Relaxed structures from a DFT study of an O vacancy near the interface of monoclinic HfO2(001) on amorphous SiO2

They can include metastable forms and reference structures, such as a clean host or a free molecule. Learned potentials proposed many of the starting structures, and made any amorphous part.

A periodic cell (Hf50O177Si39, charge +1, net moment 1 μB), relaxed in r2SCAN:
266
Lattice="11.4649 0 0 0.1224 11.5557 0 0 0 26.6217" pbc="T T T"
O 10.479 1.848 0.104
O 0.539 4.085 0.05
O 2.888 8.637 0.122
O 7.938 8.857 0.135
O 3.443 11.317 0.096
O 1.155 6.74 0.192
O 6.126 4.153 0.278
O 2.775 2.295 0.501
O 0.591 9.322 0.528
O 7.453 0.259 0.622
O 9.669 5.294 0.572
Hf 5.678 11.414 0.679
O 5.451 7.004 0.799
Hf 3.537 6.777 0.987
Hf 9.996 9.03 0.991
Hf 0.773 2.242 1.222
Hf 7.732 4.51 1.22
Hf 9.116 0.807 1.409
Hf 4.712 3.187 1.361
Hf 0.138 5.594 1.59
Hf 2.408 10.108 1.569
Hf 6.82 8.005 1.695
O 1.191 0.327 1.786
O 8.293 2.707 1.796
O 3.599 4.882 1.752
O 5.843 9.743 1.894
O 10.636 7.371 2.014
O 5.47 1.457 2.345
O 10.125 10.708 2.407
O 0.913 3.783 2.543
O 7.752 6.176 2.462
O 3.294 8.371 2.593
O 10.806 1.764 2.736
O 8.614 8.686 2.742
O 6.286 4.044 2.802
O 1.702 6.294 2.804
O 3.851 10.979 2.798
O 3.545 2.856 3.239
O 8.142 0.58 3.301
O 10.353 5.142 3.261
O 1.237 9.748 3.281
O 5.906 7.605 3.524
Hf 0.2 0.014 3.657
Hf 7.13 2.316 3.675
Hf 2.623 4.624 3.692
Hf 9.495 6.984 3.721
Hf 4.836 9.365 3.762
Hf 3.967 1.063 4.038
Hf 1.772 7.947 4.135
Hf 8.661 10.319 4.112
Hf 10.854 3.364 4.154
Hf 6.322 5.697 4.167
O 1.928 0.791 4.418
O 8.844 3.066 4.491
O 4.319 5.425 4.458
O 6.652 10.059 4.465
O 11.227 7.574 4.578
O 5.863 1.324 5.037
O 1.306 3.645 5.098
O 8.218 5.94 5.12
O 10.545 10.562 5.067
O 3.647 8.256 5.176
O 11.13 1.476 5.328
O 6.581 3.787 5.364
O 2.055 6.093 5.402
O 8.947 8.401 5.394
O 4.368 10.729 5.372
O 3.588 2.034 5.922
O 1.361 8.996 5.928
O 10.492 4.374 5.983
O 8.277 11.284 5.973
O 5.957 6.583 6.071
Hf 1.58 1.746 6.275
Hf 8.464 4.054 6.337
Hf 10.847 8.65 6.347
Hf 6.274 10.971 6.313
Hf 3.927 6.368 6.365
Hf 9.893 0.445 6.729
Hf 5.319 2.747 6.714
Hf 0.766 5.095 6.764
Hf 7.691 7.366 6.794
Hf 3.107 9.658 6.756
O 8.922 2.222 7.115
O 4.318 4.512 7.093
O 6.701 9.138 7.114
O 2.142 11.455 7.067
O 11.314 6.891 7.244
O 6.201 1.047 7.676
O 1.635 3.381 7.701
O 10.873 10.288 7.687
O 8.583 5.663 7.769
O 4.005 7.962 7.782
O 0.098 1.314 7.905
O 6.993 3.641 7.954
O 2.434 5.944 8.016
O 4.77 10.516 7.973
O 9.343 8.217 8.078
O 1.982 9.289 8.519
O 8.881 0.122 8.626
O 4.271 2.427 8.573
O 11.183 4.779 8.631
O 6.68 7.081 8.687
Hf 7.869 1.885 8.939
Hf 3.307 4.214 8.931
Hf 1.061 11.107 8.856
Hf 5.663 8.821 8.969
Hf 10.228 6.537 9.068
Hf 4.695 0.586 9.311
Hf 0.133 2.931 9.314
Hf 7.113 5.22 9.384
Hf 2.509 7.546 9.431
Hf 9.382 9.842 9.412
O 2.682 0.196 9.719
O 9.613 2.599 9.748
O 5.066 4.98 9.733
O 7.389 9.578 9.76
O 0.517 7.143 9.985
O 6.577 0.771 10.259
O 2.023 3.127 10.29
O 11.281 10.112 10.302
O 0.378 1.036 10.419
O 8.956 5.473 10.422
O 4.4 7.739 10.399
O 7.214 3.41 10.484
O 2.784 5.566 10.594
O 5.1 10.185 10.603
O 9.709 7.977 10.803
O 4.319 1.497 11.138
O 2.131 8.825 11.121
O 11.237 3.814 11.255
O 9.019 10.83 11.303
Hf 2.285 1.298 11.435
Hf 9.133 3.569 11.544
Hf 4.72 5.867 11.547
O 6.704 6.128 11.466
Hf 0.18 8.254 11.717
Hf 7.04 10.437 11.662
Hf 10.644 0.14 11.793
Hf 6.206 2.167 11.789
Hf 1.511 4.556 12.005
Hf 3.85 9.357 11.993
Hf 8.422 6.985 12.246
O 5.061 3.868 12.351
O 7.447 8.701 12.391
O 2.781 11.055 12.493
O 1.493 6.812 12.556
O 2.576 2.896 12.822
O 7.225 0.608 12.948
O 0.797 0.816 12.906
O 9.673 1.641 12.876
O 11.515 10.101 12.885
O 9.306 5.004 13.026
O 4.083 7.55 12.973
O 7.601 3.066 13.121
O 3.294 5.255 13.186
O 10.505 7.128 13.198
O 5.341 10.539 13.151
Si 4.042 3.219 13.465
Si 1.433 10.872 13.535
O 4.853 1.696 13.61
Si 2.768 6.742 13.559
Si 8.25 1.684 13.672
O 0.435 4.776 13.662
Si 10.55 5.592 13.886
O 2.114 9.261 13.905
Si 5.005 0.158 14.257
O 8.039 6.919 14.317
O 4.052 3.676 14.975
O 2.411 7.068 15.113
O 1.302 11.291 15.149
O 3.801 11.377 15.082
O 8.232 1.612 15.299
O 6.108 0.217 15.431
Si 1.803 8.556 15.35
O 9.011 9.204 15.439
O 10.289 5.388 15.516
Si 8.202 7.775 15.603
O 0.197 8.53 15.611
Si 2.609 11.026 16.085
Si 6.908 1.354 16.244
O 6.044 2.718 16.438
Si 4.657 3.559 16.444
Si 10.312 8.89 16.368
O 2.541 9.435 16.487
O 6.975 7.727 16.599
O 9.545 7.371 16.809
O 4.866 5.089 16.903
Si 10.416 5.894 17.022
O 3.489 2.857 17.299
O 2.665 0.297 17.428
O 0.373 6.498 17.462
O 4.664 7.668 17.646
O 10.493 9.916 17.553
O 7.225 0.777 17.72
O 6.351 9.904 17.812
Si 6.14 8.315 17.855
Si 4.301 6.116 18.006
Si 2.917 1.681 18.219
O 9.953 4.901 18.232
O 2.732 5.941 18.252
Si 7.082 11.058 18.7
O 1.461 2.074 18.772
Si 1.286 6.318 18.801
Si 10.169 10.516 19.044
O 10.826 0.363 19.174
O 8.563 10.623 19.229
O 6.673 7.807 19.303
O 4.02 1.468 19.355
O 5.063 5.723 19.363
O 1.286 7.697 19.615
Si 10.647 4.421 19.693
O 0.639 5.133 19.688
Si 0.312 1.539 19.775
O 10.802 2.828 19.906
O 6.051 11.31 19.921
O 10.784 9.437 20.074
Si 6.189 6.528 20.178
O 7.453 5.575 20.397
O 1.877 10.103 20.439
Si 0.784 8.904 20.548
Si 4.822 0.764 20.558
O 9.812 4.907 20.983
O 1.084 0.983 21.111
O 5.747 1.847 21.302
O 3.647 0.089 21.485
Si 2.175 11.276 21.539
Si 8.341 5.031 21.631
O 5.507 6.912 21.599
O 5.21 4.279 21.966
O 7.716 3.592 22.113
O 0.654 8.447 22.09
Si 6.189 3.03 22.293
Si 5.032 5.749 22.631
O 8.317 6.145 22.821
O 1.704 10.664 22.987
O 3.533 5.886 23.142
Si 0.781 9.361 23.424
O 5.973 2.413 23.782
O 5.992 5.796 23.93
O 10.789 9.812 23.932
Si 7.379 6.572 24.095
O 10.118 0.695 24.325
O 1.676 4.717 24.347
O 7.105 8.139 24.308
O 11.244 2.976 24.412
O 8.287 10.384 24.492
O 3.485 1.403 24.569
Si 3.194 5.178 24.574
O 1.381 8.46 24.618
Si 4.769 2.401 24.849
O 10.663 5.481 24.772
Si 9.813 10.754 24.799
O 4.109 3.867 24.875
Si 0.315 4.359 25.067
Si 11.08 1.605 25.208
Si 7.275 9.412 25.316
O 8.11 6.003 25.434
O 1.107 1.048 25.681
O 5.941 10.204 25.715
O 3.45 6.184 25.754
Si 9.682 6.209 25.825
Si 2.742 1.078 25.977
O 10.124 7.727 26.013
Si 1.389 8.231 26.213
O 5.208 1.821 26.32
O 9.982 10.762 26.416

A periodic cell (Hf50O177Si39, charge +1, net moment 1 μB), relaxed in r2SCAN:
266
Lattice="11.4649 0 0 0.1224 11.5557 0 0 0 26.6217" pbc="T T T"
O 10.485 1.835 0.102
O 0.532 4.082 0.053
O 2.885 8.642 0.111
O 7.933 8.839 0.118
O 3.443 11.316 0.093
O 1.164 6.738 0.195
O 6.133 4.157 0.288
O 2.771 2.295 0.501
O 0.588 9.319 0.527
O 7.45 0.248 0.623
O 9.657 5.297 0.555
Hf 5.675 11.403 0.682
O 5.454 7.004 0.773
Hf 3.542 6.779 0.965
Hf 9.992 9.025 0.982
Hf 0.773 2.241 1.224
Hf 7.739 4.503 1.229
Hf 9.114 0.801 1.406
Hf 4.715 3.19 1.377
Hf 0.134 5.593 1.59
Hf 2.405 10.105 1.563
Hf 6.818 7.996 1.687
O 1.191 0.326 1.783
O 8.295 2.7 1.799
O 3.599 4.893 1.751
O 5.842 9.733 1.89
O 10.632 7.366 2.007
O 5.469 1.454 2.359
O 10.124 10.703 2.399
O 0.909 3.781 2.545
O 7.748 6.172 2.464
O 3.289 8.363 2.583
O 10.806 1.761 2.739
O 8.61 8.682 2.728
O 6.285 4.036 2.811
O 1.685 6.287 2.819
O 3.853 10.976 2.788
O 3.535 2.856 3.231
O 8.142 0.576 3.295
O 10.341 5.137 3.252
O 1.239 9.746 3.279
O 5.893 7.595 3.51
Hf 0.204 0.014 3.655
Hf 7.133 2.31 3.682
Hf 2.618 4.625 3.697
Hf 9.492 6.982 3.715
Hf 4.833 9.36 3.756
Hf 3.968 1.062 4.034
Hf 1.771 7.946 4.135
Hf 8.661 10.314 4.101
Hf 10.853 3.365 4.157
Hf 6.315 5.695 4.171
O 1.93 0.786 4.424
O 8.845 3.066 4.495
O 4.314 5.411 4.471
O 6.648 10.053 4.455
O 11.225 7.573 4.572
O 5.861 1.324 5.039
O 1.306 3.648 5.104
O 8.217 5.94 5.121
O 10.542 10.563 5.054
O 3.645 8.258 5.173
O 11.139 1.481 5.331
O 6.583 3.789 5.374
O 2.057 6.095 5.419
O 8.943 8.399 5.377
O 4.364 10.732 5.361
O 3.587 2.056 5.908
O 1.36 9.002 5.926
O 8.274 11.291 5.948
O 10.493 4.38 5.984
O 5.953 6.589 6.062
Hf 1.584 1.753 6.28
Hf 8.465 4.06 6.345
Hf 10.844 8.644 6.338
Hf 6.274 10.972 6.3
Hf 3.925 6.373 6.375
Hf 9.89 0.447 6.711
Hf 5.315 2.754 6.716
Hf 0.764 5.093 6.78
Hf 7.695 7.356 6.788
Hf 3.104 9.665 6.755
O 8.928 2.233 7.11
O 4.336 4.531 7.126
O 6.698 9.13 7.096
O 2.159 11.472 7.084
O 11.316 6.886 7.239
O 6.199 1.055 7.667
O 1.639 3.381 7.716
O 10.88 10.295 7.665
O 8.579 5.661 7.779
O 3.999 7.97 7.781
O 0.097 1.315 7.92
O 4.777 10.525 7.95
O 6.991 3.639 7.972
O 2.441 5.954 8.048
O 9.344 8.213 8.039
O 1.988 9.299 8.524
O 8.851 0.118 8.556
O 4.248 2.422 8.555
O 11.187 4.772 8.651
O 6.652 7.058 8.678
Hf 7.881 1.887 8.931
Hf 5.659 8.812 8.939
Hf 1.061 11.118 8.866
Hf 3.312 4.223 8.95
Hf 10.236 6.545 9.075
Hf 4.718 0.594 9.292
Hf 0.139 2.922 9.341
Hf 7.105 5.216 9.411
Hf 9.381 9.852 9.353
Hf 2.476 7.566 9.457
O 7.394 9.545 9.713
O 2.712 0.147 9.757
O 9.623 2.591 9.751
O 5.055 4.947 9.809
O 0.523 7.172 9.957
O 6.579 0.782 10.245
O 11.266 10.113 10.248
O 2.046 3.122 10.309
O 8.948 5.465 10.439
O 4.383 7.754 10.431
O 0.414 1.013 10.462
O 7.224 3.404 10.503
O 5.129 10.204 10.545
O 2.776 5.571 10.638
O 9.695 7.956 10.747
O 4.333 1.552 11.109
O 8.977 10.94 11.148
O 2.115 8.949 11.169
O 11.267 3.812 11.284
Hf 2.306 1.312 11.391
O 6.676 6.121 11.491
Hf 9.156 3.537 11.56
Hf 4.697 5.86 11.606
Hf 7.082 10.424 11.604
Hf 0.105 8.316 11.749
Hf 6.231 2.161 11.794
Hf 10.742 11.55 11.837
Hf 3.884 9.408 11.92
Hf 1.533 4.569 12.057
Hf 8.433 6.961 12.227
O 7.542 8.705 12.346
O 5.032 3.813 12.463
O 1.454 6.913 12.575
O 3.067 11.228 12.663
O 11.02 9.908 12.817
O 0.806 0.678 12.948
O 9.7 1.621 12.877
O 2.564 2.867 12.856
O 7.253 0.602 12.951
O 9.315 4.946 13.043
O 4.028 7.697 13.021
O 7.609 3.05 13.131
O 5.502 10.454 13.086
O 3.272 5.377 13.246
O 10.448 7.095 13.194
Si 4.047 3.035 13.518
Si 2.72 6.861 13.577
O 4.796 1.525 13.672
Si 8.283 1.676 13.677
O 0.456 4.814 13.697
Si 1.849 11.217 13.781
Si 10.535 5.581 13.892
O 1.802 9.588 14.035
O 7.967 6.863 14.291
Si 5.266 11.54 14.264
O 3.967 3.549 15.007
O 2.317 7.314 15.094
O 4.151 10.768 15.169
O 1.804 0.292 15.287
O 8.281 1.657 15.313
O 6.216 0.232 15.433
Si 1.621 8.739 15.421
O 10.266 5.397 15.519
O 8.845 9.181 15.454
Si 8.093 7.723 15.573
O 11.503 8.617 15.686
Si 2.985 11.032 16.24
Si 6.955 1.398 16.252
O 6.055 2.75 16.427
Si 4.658 3.589 16.445
Si 10.125 8.907 16.413
O 6.867 7.657 16.57
O 2.321 9.587 16.614
O 4.818 5.163 16.773
O 9.446 7.352 16.822
Si 10.381 5.914 17.019
O 3.558 2.954 17.437
O 3.35 0.296 17.514
O 0.331 6.544 17.452
O 10.268 9.945 17.59
O 7.237 0.803 17.733
O 4.617 7.718 17.686
O 6.41 9.882 17.807
Si 4.281 6.137 17.948
Si 6.127 8.304 17.855
O 9.952 4.899 18.221
O 2.714 5.969 18.213
Si 3.076 1.697 18.302
O 1.496 1.76 18.596
Si 7.044 11.086 18.706
Si 1.273 6.356 18.771
Si 10.073 10.518 19.109
O 10.771 0.338 19.225
O 5.092 5.658 19.254
O 6.684 7.753 19.278
O 8.482 10.679 19.364
O 3.979 1.716 19.619
O 1.281 7.729 19.594
Si 0.354 1.476 19.712
Si 10.679 4.413 19.658
O 0.647 5.17 19.667
O 10.935 2.829 19.792
O 5.917 11.344 19.831
Si 6.194 6.451 20.118
O 10.737 9.412 20.079
O 7.456 5.498 20.361
O 1.834 10.122 20.431
Si 0.754 8.912 20.542
Si 4.809 0.79 20.644
O 9.826 4.834 20.959
O 1.119 1.008 21.083
O 5.846 1.72 21.444
O 3.642 0.045 21.522
O 5.479 6.823 21.523
Si 2.162 11.277 21.544
Si 8.359 5 21.608
O 5.231 4.194 21.963
O 7.753 3.572 22.143
O 0.644 8.443 22.082
Si 6.242 2.986 22.352
Si 5.038 5.682 22.592
O 8.328 6.154 22.762
O 1.667 10.67 22.983
O 3.544 5.824 23.114
Si 0.759 9.355 23.42
O 6.031 2.439 23.867
O 6.013 5.78 23.877
O 10.763 9.798 23.919
Si 7.391 6.574 24.045
O 10.12 0.688 24.321
O 7.1 8.137 24.277
O 11.238 2.971 24.414
O 1.69 4.69 24.355
O 8.272 10.386 24.487
O 3.513 1.412 24.58
Si 3.205 5.167 24.57
O 1.366 8.46 24.613
O 10.683 5.484 24.763
Si 9.799 10.749 24.792
Si 4.791 2.41 24.889
O 4.127 3.872 24.911
Si 0.32 4.351 25.068
Si 11.083 1.596 25.205
Si 7.265 9.401 25.303
O 8.126 6.005 25.378
O 1.114 1.044 25.665
O 3.45 6.208 25.722
O 5.934 10.193 25.715
Si 9.686 6.209 25.805
Si 2.746 1.08 25.976
O 10.133 7.724 26.005
Si 1.384 8.229 26.209
O 5.212 1.82 26.357
O 9.974 10.754 26.408

A periodic cell (Hf50O177Si39, charge +1, net moment 1 μB), relaxed in r2SCAN:
266
Lattice="11.4649 0 0 0.1224 11.5557 0 0 0 26.6217" pbc="T T T"
O 10.477 1.846 0.116
O 0.522 4.08 0.06
O 2.886 8.632 0.114
O 7.937 8.842 0.127
O 3.439 11.319 0.097
O 1.163 6.731 0.218
O 6.151 4.15 0.3
O 2.783 2.295 0.512
O 9.642 5.307 0.538
O 0.593 9.311 0.52
O 7.455 0.26 0.625
Hf 5.684 11.409 0.665
O 5.456 7.005 0.789
Hf 3.543 6.772 0.981
Hf 9.999 9.019 0.984
Hf 0.776 2.235 1.22
Hf 7.754 4.497 1.242
Hf 9.124 0.79 1.408
Hf 4.72 3.182 1.361
Hf 0.128 5.584 1.584
Hf 2.408 10.099 1.558
Hf 6.823 8 1.687
O 1.19 0.316 1.787
O 8.306 2.694 1.821
O 3.614 4.884 1.768
O 5.848 9.739 1.898
O 10.635 7.361 2.021
O 5.473 1.454 2.353
O 10.131 10.696 2.42
O 0.913 3.777 2.547
O 7.751 6.172 2.472
O 3.293 8.363 2.593
O 10.813 1.753 2.743
O 8.615 8.677 2.746
O 6.297 4.033 2.826
O 1.688 6.279 2.821
O 3.849 10.969 2.802
O 3.544 2.847 3.238
O 10.326 5.12 3.243
O 8.138 0.561 3.299
O 1.239 9.735 3.281
O 5.898 7.592 3.518
Hf 0.209 0.003 3.655
Hf 7.14 2.301 3.681
Hf 2.628 4.616 3.691
Hf 9.498 6.974 3.72
Hf 4.84 9.356 3.757
Hf 3.975 1.057 4.031
Hf 10.86 3.355 4.149
Hf 1.775 7.936 4.132
Hf 8.671 10.31 4.109
Hf 6.324 5.694 4.17
O 1.937 0.785 4.421
O 8.854 3.038 4.518
O 4.325 5.406 4.479
O 6.662 10.034 4.479
O 11.231 7.554 4.591
O 5.867 1.315 5.045
O 1.308 3.635 5.1
O 8.221 5.93 5.127
O 10.551 10.549 5.073
O 3.652 8.245 5.179
O 11.139 1.465 5.333
O 6.596 3.78 5.39
O 2.064 6.082 5.417
O 8.956 8.391 5.407
O 4.379 10.719 5.377
O 3.598 2.038 5.922
O 1.37 8.986 5.931
O 10.5 4.392 5.967
O 8.284 11.306 5.959
O 5.965 6.592 6.077
Hf 1.59 1.739 6.272
Hf 8.481 4.059 6.339
Hf 6.287 10.96 6.311
Hf 3.935 6.363 6.371
Hf 10.86 8.634 6.354
Hf 9.91 0.422 6.724
Hf 5.325 2.738 6.715
Hf 0.775 5.08 6.768
Hf 7.701 7.359 6.799
Hf 3.117 9.648 6.754
O 4.35 4.515 7.12
O 6.728 9.139 7.14
O 2.152 11.445 7.062
O 8.986 2.243 7.162
O 11.334 6.882 7.271
O 6.223 1.044 7.684
O 1.646 3.374 7.701
O 10.889 10.282 7.683
O 8.587 5.667 7.774
O 4.02 7.956 7.793
O 0.107 1.302 7.908
O 7.025 3.631 7.985
O 2.449 5.932 8.035
O 4.787 10.513 7.978
O 9.358 8.208 8.095
O 1.996 9.28 8.521
O 8.857 0.087 8.595
O 4.29 2.419 8.576
O 11.15 4.738 8.621
O 6.693 7.063 8.711
Hf 7.903 1.877 8.914
Hf 3.332 4.211 8.941
Hf 1.084 11.098 8.855
Hf 5.681 8.821 8.984
Hf 10.248 6.535 9.083
Hf 4.714 0.577 9.312
Hf 0.129 2.909 9.313
Hf 7.134 5.214 9.402
Hf 2.534 7.546 9.444
Hf 9.386 9.831 9.426
O 2.709 0.215 9.703
O 5.12 4.929 9.784
O 7.391 9.573 9.798
O 9.629 2.415 9.917
O 0.543 7.108 10.004
O 6.607 0.828 10.289
O 2.007 3.145 10.266
O 11.278 10.123 10.288
O 0.426 1.027 10.411
O 8.995 5.391 10.386
O 4.435 7.742 10.41
O 7.333 3.313 10.531
O 2.85 5.57 10.606
O 5.105 10.207 10.613
O 9.725 7.963 10.825
O 4.32 1.545 11.121
O 2.153 8.828 11.112
O 11.25 3.852 11.238
O 9.019 10.863 11.302
Hf 2.287 1.322 11.43
O 6.764 6.133 11.502
Hf 9.206 3.679 11.589
Hf 4.768 5.897 11.573
Hf 0.19 8.25 11.729
Hf 7.037 10.473 11.679
Hf 10.651 0.17 11.774
Hf 6.136 2.201 11.814
Hf 1.53 4.593 11.989
Hf 3.849 9.373 12.023
O 5.076 3.913 12.397
Hf 8.407 7.054 12.429
O 7.45 8.765 12.461
O 2.781 11.086 12.453
O 1.544 6.81 12.55
O 9.653 1.67 12.847
O 2.58 2.938 12.784
O 11.542 10.116 12.841
O 7.211 0.685 12.918
O 0.797 0.844 12.892
O 7.642 3.099 13.047
O 4.105 7.544 12.976
O 9.394 5.023 13.072
O 5.328 10.614 13.145
O 3.331 5.245 13.241
O 10.548 7.159 13.216
Si 3.996 3.323 13.51
Si 1.445 10.891 13.51
O 4.853 1.774 13.592
O 0.487 4.795 13.636
Si 2.792 6.746 13.591
Si 8.249 1.731 13.68
O 2.169 9.297 13.87
Si 10.631 5.638 13.958
Si 4.986 0.235 14.255
O 8.057 6.893 14.388
O 3.759 11.507 15.048
O 3.921 3.597 15.06
O 2.424 7.114 15.119
O 1.285 11.308 15.113
O 8.191 1.691 15.297
Si 1.819 8.614 15.346
O 6.092 0.286 15.417
O 10.471 5.442 15.553
O 0.233 8.612 15.604
O 9.06 8.862 15.82
Si 8.164 7.504 15.869
Si 10.457 9.658 15.93
Si 2.593 11.099 16.065
Si 6.872 1.414 16.268
O 6.695 7.835 16.423
O 2.602 9.511 16.442
O 6.006 2.781 16.454
Si 4.6 3.606 16.513
O 4.762 5.167 16.869
O 8.8 6.562 17.047
Si 10.191 5.75 17.124
O 2.577 0.405 17.38
O 10.65 10.245 17.427
O 3.507 2.927 17.473
O 4.481 7.741 17.636
O 7.184 0.797 17.721
O 11.429 6.644 17.685
Si 5.994 8.343 17.776
O 6.264 9.934 17.833
Si 4.095 6.187 17.947
O 2.502 6 18.027
O 10.07 4.509 18.197
Si 2.913 1.688 18.297
Si 7.103 11.038 18.683
Si 1.123 6.361 18.787
O 1.501 2.071 18.943
Si 10.234 10.569 18.957
O 8.612 10.606 19.11
O 6.544 7.754 19.195
O 4.051 1.29 19.34
O 4.795 5.776 19.344
O 10.841 0.399 19.359
Si 10.679 4.333 19.728
O 0.625 5.138 19.724
O 1.365 7.678 19.67
O 10.83 9.407 19.916
Si 0.369 1.522 19.964
O 6.17 11.286 19.988
Si 6.032 6.505 20.086
O 10.902 2.812 20.212
O 7.269 5.505 20.301
Si 0.785 8.906 20.517
O 1.901 10.093 20.476
Si 4.875 0.686 20.58
O 9.708 4.948 20.867
O 1.177 0.947 21.268
O 5.721 1.849 21.295
O 3.731 0.001 21.539
Si 8.245 5.05 21.509
O 5.433 6.905 21.547
Si 2.253 11.213 21.608
O 5.152 4.266 21.977
O 7.673 3.616 22.077
O 0.573 8.48 22.069
Si 6.162 3.035 22.275
Si 4.994 5.755 22.601
O 8.242 6.194 22.682
O 1.793 10.576 23.052
O 3.506 5.884 23.155
Si 0.789 9.324 23.429
O 5.977 2.41 23.774
O 5.97 5.829 23.892
Si 7.369 6.594 24.002
O 10.828 9.823 23.985
O 10.112 0.698 24.341
O 7.101 8.157 24.273
O 11.207 2.988 24.423
O 1.705 4.646 24.373
O 8.302 10.383 24.504
O 3.49 1.412 24.575
Si 3.207 5.161 24.58
O 1.359 8.376 24.609
Si 4.785 2.4 24.847
O 10.713 5.513 24.765
Si 9.824 10.755 24.816
O 4.144 3.872 24.911
Si 0.319 4.355 25.069
Si 11.071 1.615 25.213
O 8.14 6.015 25.315
Si 7.28 9.404 25.301
O 1.106 1.076 25.692
O 5.949 10.199 25.715
O 3.44 6.173 25.762
Si 9.68 6.218 25.781
Si 2.745 1.086 25.977
O 10.13 7.73 26.016
Si 1.387 8.21 26.206
O 5.219 1.816 26.323
O 9.977 10.768 26.44
